Relaxed point defects in Cs3CaSn2Br9 (Ima2)

Each is one defect in a periodic cell, named by the atoms that it adds and removes. Nearby atoms may have rearranged, and its site needn't be the most stable one. Unless it was free, the lattice is the bulk crystal's, which may come from another functional.

One interstitial H atom (Br36Ca4Cs12HSn8, charge +1), loosely relaxed in r2SCAN+rVV10:
61
Lattice="0 8.0537 -8.0425 0 8.0537 8.0425 17.3073 4.0268 4.0213" pbc="T T T"
Cs 2.744 7.894 -4.131
Br 8.66 11.616 -4.044
Sn 11.681 12.06 -4.012
Sn 6.011 12.165 -3.753
Cs 8.741 7.866 -3.62
Br 11.925 9.708 -2.369
Br 5.543 9.605 -2.327
Br 0.251 10.049 -2.161
Br 11.299 13.7 -1.659
Br 5.861 5.579 -1.526
Br 6.123 13.764 -1.379
Cs 2.591 4.148 -0.43
Cs 14.495 11.985 -0.215
Cs 2.747 11.905 -0.066
Br 2.866 15.55 -0.097
Br 14.414 15.686 -0.086
Br 2.812 7.832 0.005
Sn 11.59 8.048 0.031
Br 8.647 8.306 0.045
Sn 11.496 16.119 0.019
Br 14.464 7.729 0.08
Sn 5.785 8.046 0.067
Sn 5.707 16.121 0.092
Cs 8.767 4.219 0.285
Cs 8.778 12.118 0.465
Br 5.652 10.443 1.66
Br 11.799 10.375 1.693
Br 17.154 10.089 1.806
Br 0.375 1.959 1.852
Br 4.755 2.509 1.876
Br 0.054 10.01 1.884
Br 11.34 6.411 2.395
Br 11.347 14.463 2.359
Br 5.971 14.498 2.504
Br 6.061 6.38 2.572
H 3.679 3.392 2.808
Cs 14.544 16.08 3.747
Cs 14.517 8.05 3.813
Cs 2.763 8.149 3.778
Br 2.802 12.241 3.821
Br 14.472 12.353 3.844
Br 14.517 4.347 3.935
Br 2.794 4.357 3.921
Ca 17.288 12.054 3.868
Sn 5.773 12.061 4.096
Sn 11.6 12.068 4.052
Br 8.644 11.864 4.226
Cs 8.739 8.121 4.346
Br 5.476 9.628 5.722
Br 11.879 9.734 5.689
Br 17.087 9.966 5.819
Br 17.04 18.034 5.847
Br 0.213 10.005 5.885
Br 11.512 13.722 6.392
Cs 14.59 12.038 7.818
Ca 0.052 7.983 7.892
Ca 17.19 7.972 7.855
Ca 17.272 16.063 7.894
Br 8.594 8.53 8.155
Br 11.891 10.422 9.676
Br 17.189 10.043 9.828

One interstitial H atom (Br36Ca4Cs12HSn8, charge -1), loosely relaxed in r2SCAN+rVV10:
61
Lattice="0 8.0537 -8.0425 0 8.0537 8.0425 17.3073 4.0268 4.0213" pbc="T T T"
Br 0.419 10.013 -6.042
Br 8.709 11.845 -4.089
Sn 11.637 12.082 -3.959
Cs 2.839 7.793 -3.86
Cs 8.732 8.173 -3.889
Br 5.531 9.718 -2.496
Br 11.99 9.638 -2.407
Br 0.207 10.007 -2.103
Br 16.562 9.966 -1.981
Br 5.926 13.657 -1.744
Br 5.696 5.649 -1.558
Br 11.35 13.676 -1.537
Cs 2.965 11.726 -0.363
Cs 2.608 4.134 -0.164
Br 8.694 8.225 -0.206
Ca 0.024 8.029 -0.059
Cs 14.429 12.131 -0.052
Br 14.602 15.81 -0.138
Sn 5.861 8.128 -0.004
Sn 11.599 8.056 0.041
Cs 8.647 4.075 0.135
Br 2.849 7.925 0.069
Ca 0.055 15.973 0.077
Sn 11.502 16.172 0.092
Br 14.467 7.673 0.359
Cs 8.573 12.58 0.521
Br 2.602 14.968 0.772
Br 5.423 2.607 1.35
Br 5.749 10.545 1.568
Br 11.578 10.5 1.589
Br 0.022 10.038 1.941
Br 17.257 10.042 1.947
Br 17.077 18.069 2
Br 11.391 6.459 2.443
Br 6.048 6.587 2.402
Br 11.47 14.502 2.47
Br 6.016 14.575 2.537
Cs 14.582 15.945 3.774
Cs 2.982 8.332 3.895
Br 2.785 12.146 3.883
Br 14.511 12.176 3.867
Ca 0.094 4.015 3.964
Sn 5.78 4.107 3.999
Br 2.877 4.572 4.015
Cs 14.617 8.08 4.018
Sn 5.801 12.224 4.011
Br 14.528 4.479 4.054
Sn 11.554 12.053 4.087
Br 8.696 12.104 4.247
Cs 8.777 7.637 4.587
Br 6.077 9.615 5.416
Br 11.732 9.639 5.641
Br 17.188 10.032 5.945
Br 0.228 9.936 6.002
Br 11.645 13.616 6.508
H 3.462 9.372 7.097
Sn 4.94 8.461 7.768
Cs 14.691 12.042 7.982
Ca 17.261 16.045 8
Br 8.747 8.362 8.267
Br 11.897 10.516 9.695

One interstitial H atom (Br36Ca4Cs12HSn8, atomic moments summing to 0.8 μB), loosely relaxed in r2SCAN+rVV10:
61
Lattice="0 8.0537 -8.0425 0 8.0537 8.0425 17.3073 4.0268 4.0213" pbc="T T T"
Cs 8.709 8.149 -4.006
Br 8.63 11.886 -3.995
Sn 11.593 12.055 -3.989
Cs 2.827 7.86 -3.888
Br 11.954 9.654 -2.398
Br 5.525 9.836 -2.352
Br 0.203 9.964 -2.106
Br 0.085 5.951 -1.971
Br 16.724 10.028 -1.901
Br 5.694 13.941 -1.821
Br 5.62 5.734 -1.658
Br 11.384 13.689 -1.614
Br 8.693 8.127 -0.23
Cs 2.866 11.762 -0.182
Br 14.532 15.844 -0.117
Cs 2.661 4.154 0
Ca 0.03 8.024 -0.022
Sn 11.615 8.039 0.03
Sn 5.86 8.112 -0.017
Cs 14.418 12.108 -0.025
Sn 11.473 16.144 0.044
Br 2.878 7.966 0.132
Ca 0.021 15.988 0.073
Br 8.696 16.242 0.205
Cs 8.523 12.466 0.31
Br 14.493 7.786 0.4
Br 2.677 15.139 0.69
Br 5.384 2.346 1.621
Br 11.5 10.489 1.587
Br 5.777 10.422 1.691
Br -0.002 10.078 1.946
Br 0.303 2.008 1.958
Br 17.124 18.005 2.074
Br 5.969 6.436 2.31
Br 11.438 6.421 2.414
Br 5.919 14.485 2.372
Br 11.6 14.524 2.414
Br 2.859 12.115 3.839
Br 14.507 12.097 3.835
Cs 2.991 8.255 3.896
Cs 14.63 15.942 3.898
Ca 0.026 3.999 3.993
Sn 5.714 4.126 4.037
Br 2.853 4.438 3.984
Br 14.482 4.389 3.972
Ca 0.005 12.018 4.035
Sn 11.583 12.085 4.037
Sn 5.829 12.255 3.977
Cs 14.576 8.076 4.101
Br 8.704 12.356 4.09
Cs 8.759 7.667 4.414
Br 11.587 9.692 5.614
Br 6.392 9.893 5.708
Br 0.347 9.899 5.999
Br 17.2 10.102 6.055
Br 11.724 13.635 6.48
H 3.669 9.319 6.898
Sn 5.03 8.452 7.74
Cs 8.641 12.001 8.022
Cs 14.688 12.087 8.126
Br 11.75 10.485 9.656
